Relaxed structures: P4/nmm WO3(001) on Fm-3m HfO2(110)

2 cells of WO3(001) on 3 of HfO2(110), with [100] along [001]; the film is strained by +0.8% and −5.0% in the plane and +2.9% along its normal. The learned potential PET-MAD placed the film on the substrate, for up to three pairs of terminations. DFT then relaxed up to 6 Å on each side of the interface, with the rest of the substrate held and the rest of the film rigid, and the same atoms of each slab alone.

The interface (33 Hf, 138 O and 24 W atoms), relaxed in r2SCAN+rVV10:
195
Lattice="0 5.0379 0 -10.6871 0 0 0 0 57.6" pbc="T T F"
O -8.905 1.212 6.617
O -5.343 1.212 6.617
O -1.781 1.212 6.617
O -8.905 3.824 6.614
O -5.343 3.824 6.614
O -1.781 3.824 6.614
Hf -7.124 5.034 6.872
Hf -3.561 5.034 6.872
Hf 0.001 5.034 6.872
Hf -8.904 2.517 8.27
Hf -5.342 2.517 8.27
Hf -1.779 2.517 8.27
O -10.686 1.262 8.442
O -7.124 1.262 8.442
O -3.561 1.262 8.442
O -10.685 3.763 8.441
O -7.123 3.763 8.441
O -3.56 3.763 8.441
O -8.905 1.262 10.222
O -5.343 1.262 10.222
O -1.78 1.262 10.222
O -8.905 3.783 10.221
O -5.343 3.783 10.221
O -1.781 3.783 10.221
Hf -7.126 0 10.293
Hf -3.563 0 10.293
Hf -0.001 0 10.293
O -7.125 1.26 12.007
O -3.562 1.26 12.007
O 0 1.26 12.007
Hf -8.906 2.519 12.007
Hf -5.343 2.519 12.007
Hf -1.781 2.519 12.007
O -7.125 3.779 12.007
O -3.562 3.779 12.007
O 0 3.779 12.007
Hf -7.125 0 13.788
Hf -3.562 0 13.788
Hf 0 0 13.788
O -8.906 1.26 13.788
O -5.343 1.26 13.788
O -1.781 1.26 13.788
O -8.906 3.779 13.788
O -5.343 3.779 13.788
O -1.781 3.779 13.788
O -7.125 1.26 15.569
O -3.562 1.26 15.569
O 0 1.26 15.569
Hf -8.906 2.519 15.569
Hf -5.343 2.519 15.569
Hf -1.781 2.519 15.569
O -7.125 3.779 15.569
O -3.562 3.779 15.569
O 0 3.779 15.569
Hf -7.125 0 17.351
Hf -3.562 0 17.351
Hf 0 0 17.351
O -8.906 1.26 17.351
O -5.343 1.26 17.351
O -1.781 1.26 17.351
O -8.906 3.779 17.351
O -5.343 3.779 17.351
O -1.781 3.779 17.351
O -7.125 1.26 19.132
O -3.562 1.26 19.132
O 0 1.26 19.132
Hf -8.906 2.519 19.132
Hf -5.343 2.519 19.132
Hf -1.781 2.519 19.132
O -7.125 3.779 19.132
O -3.562 3.779 19.132
O 0 3.779 19.132
Hf -3.562 5.027 20.845
O -8.906 0.994 20.871
O -5.358 1.02 20.89
O -1.767 1.021 20.89
O -5.365 3.544 20.947
O -1.759 3.544 20.946
Hf -10.679 4.999 20.865
Hf -7.133 4.999 20.865
O -8.906 3.512 20.984
O -3.563 1.49 22.663
O -3.561 3.985 22.67
O -10.668 1.515 22.776
O -7.144 1.514 22.775
O -7.126 4.019 22.765
O 0.001 4.02 22.765
Hf -5.353 2.662 22.893
Hf -1.772 2.664 22.894
Hf -8.906 2.687 22.977
Hf -3.562 0.168 24.244
Hf -7.103 0.189 24.389
Hf -0.022 0.192 24.389
O -5.295 1.325 24.538
O -1.833 1.329 24.535
O -5.283 3.919 24.52
O -1.838 3.922 24.523
O -8.905 1.322 24.642
O -8.906 3.936 24.612
O -6.591 0.107 26.556
O -0.532 0.131 26.559
W -6.286 0.131 28.25
W -0.84 0.106 28.251
O -4.692 1.229 28.328
O -2.436 4.048 28.328
O -2.043 1.555 28.459
O -5.085 3.72 28.461
O -9.983 1.157 28.649
O -7.37 1.641 28.621
O -10.445 3.634 28.623
O -7.832 4.118 28.644
W -3.563 2.639 28.859
W -8.907 2.638 29.045
O -6.2 0.133 30.52
O -0.937 0.108 30.521
O -3.56 2.64 30.575
O -8.905 2.641 30.755
W -6.233 0.129 32.267
W -0.89 0.125 32.267
O -10.082 1.221 32.595
O -4.739 1.221 32.595
O -7.412 1.54 32.614
O -2.068 1.54 32.614
O -10.397 3.747 32.616
O -5.054 3.747 32.616
O -7.726 4.05 32.606
O -2.383 4.05 32.606
W -8.905 2.646 32.955
W -3.562 2.646 32.955
O -6.226 0.12 34.573
O -0.882 0.12 34.573
O -8.894 2.644 34.672
O -3.551 2.644 34.672
W -6.231 0.124 36.289
W -0.887 0.124 36.289
O -10.082 1.221 36.628
O -4.739 1.221 36.628
O -7.412 1.54 36.647
O -2.068 1.54 36.647
O -10.397 3.747 36.65
O -5.054 3.747 36.65
O -7.726 4.05 36.639
O -2.383 4.05 36.639
W -8.905 2.646 36.989
W -3.562 2.646 36.989
O -6.226 0.12 38.607
O -0.882 0.12 38.607
O -8.894 2.644 38.706
O -3.551 2.644 38.706
W -6.231 0.124 40.322
W -0.887 0.124 40.322
O -10.082 1.221 40.662
O -4.739 1.221 40.662
O -7.412 1.54 40.681
O -2.068 1.54 40.681
O -10.397 3.747 40.683
O -5.054 3.747 40.683
O -7.726 4.05 40.673
O -2.383 4.05 40.673
W -8.905 2.646 41.023
W -3.562 2.646 41.023
O -6.226 0.12 42.641
O -0.882 0.12 42.641
O -8.894 2.644 42.739
O -3.551 2.644 42.739
W -6.231 0.124 44.356
W -0.887 0.124 44.356
O -10.082 1.221 44.695
O -4.739 1.221 44.695
O -7.412 1.54 44.715
O -2.068 1.54 44.715
O -10.397 3.747 44.717
O -5.054 3.747 44.717
O -7.726 4.05 44.707
O -2.383 4.05 44.707
W -8.905 2.646 45.056
W -3.562 2.646 45.056
O -6.235 0.118 46.69
O -0.892 0.118 46.69
O -8.911 2.644 46.788
O -3.567 2.644 46.788
W -6.232 0.123 48.404
W -0.889 0.123 48.404
O -10.076 1.18 48.833
O -4.732 1.18 48.833
O -7.741 4.102 48.846
O -2.397 4.102 48.846
O -7.35 1.546 48.884
O -2.006 1.546 48.884
O -10.47 3.733 48.895
O -5.126 3.733 48.895
W -8.905 2.644 49.189
W -3.561 2.644 49.189
O -8.909 2.639 50.872
O -3.565 2.639 50.872

The strained slab of P4/nmm WO3(001) alone (72 O and 24 W atoms), relaxed in r2SCAN+rVV10:
96
Lattice="0 5.0379 0 -10.6871 0 0 0 0 38.4" pbc="T T F"
O -6.232 0.131 7.019
O -0.89 0.132 7.018
W -6.237 0.117 8.704
W -0.894 0.117 8.704
O -10.004 1.202 9.019
O -4.661 1.203 9.017
O -10.42 3.687 9.045
O -5.077 3.687 9.045
O -7.813 4.081 8.997
O -2.47 4.081 8.995
O -7.389 1.596 9.063
O -2.046 1.596 9.063
W -8.906 2.637 9.489
W -3.562 2.637 9.488
O -6.246 0.119 11.077
O -0.9 0.119 11.077
O -8.904 2.646 11.21
O -3.562 2.646 11.209
W -6.236 0.127 12.806
W -0.892 0.127 12.806
O -10.085 1.221 13.139
O -4.741 1.221 13.139
O -7.415 1.54 13.158
O -2.071 1.54 13.158
O -10.4 3.747 13.161
O -5.057 3.747 13.161
O -7.729 4.05 13.15
O -2.385 4.05 13.15
W -8.908 2.646 13.5
W -3.564 2.646 13.5
O -6.228 0.12 15.118
O -0.885 0.12 15.118
O -8.897 2.644 15.216
O -3.554 2.644 15.216
W -6.234 0.124 16.833
W -0.89 0.124 16.833
O -10.085 1.221 17.172
O -4.741 1.221 17.172
O -7.415 1.54 17.192
O -2.071 1.54 17.192
O -10.4 3.747 17.194
O -5.057 3.747 17.194
O -7.729 4.05 17.184
O -2.385 4.05 17.184
W -8.908 2.646 17.533
W -3.564 2.646 17.533
O -6.228 0.12 19.151
O -0.885 0.12 19.151
O -8.897 2.644 19.25
O -3.554 2.644 19.25
W -6.234 0.124 20.867
W -0.89 0.124 20.867
O -10.085 1.221 21.206
O -4.741 1.221 21.206
O -7.415 1.54 21.225
O -2.071 1.54 21.225
O -10.4 3.747 21.228
O -5.057 3.747 21.228
O -7.729 4.05 21.217
O -2.385 4.05 21.217
W -8.908 2.646 21.567
W -3.564 2.646 21.567
O -6.228 0.12 23.185
O -0.885 0.12 23.185
O -8.897 2.644 23.284
O -3.554 2.644 23.284
W -6.234 0.124 24.901
W -0.89 0.124 24.901
O -10.085 1.221 25.24
O -4.741 1.221 25.24
O -7.415 1.54 25.259
O -2.071 1.54 25.259
O -10.4 3.747 25.261
O -5.057 3.747 25.261
O -7.729 4.05 25.251
O -2.385 4.05 25.251
W -8.908 2.646 25.601
W -3.564 2.646 25.601
O -6.238 0.117 27.234
O -0.894 0.117 27.234
O -8.913 2.644 27.333
O -3.57 2.644 27.333
W -6.235 0.123 28.949
W -0.891 0.123 28.949
O -10.078 1.18 29.378
O -4.735 1.18 29.378
O -7.352 1.546 29.428
O -2.009 1.546 29.428
O -10.473 3.733 29.44
O -5.129 3.733 29.44
O -7.743 4.102 29.39
O -2.4 4.102 29.39
W -8.908 2.643 29.733
W -3.564 2.643 29.733
O -8.912 2.638 31.417
O -3.568 2.638 31.417
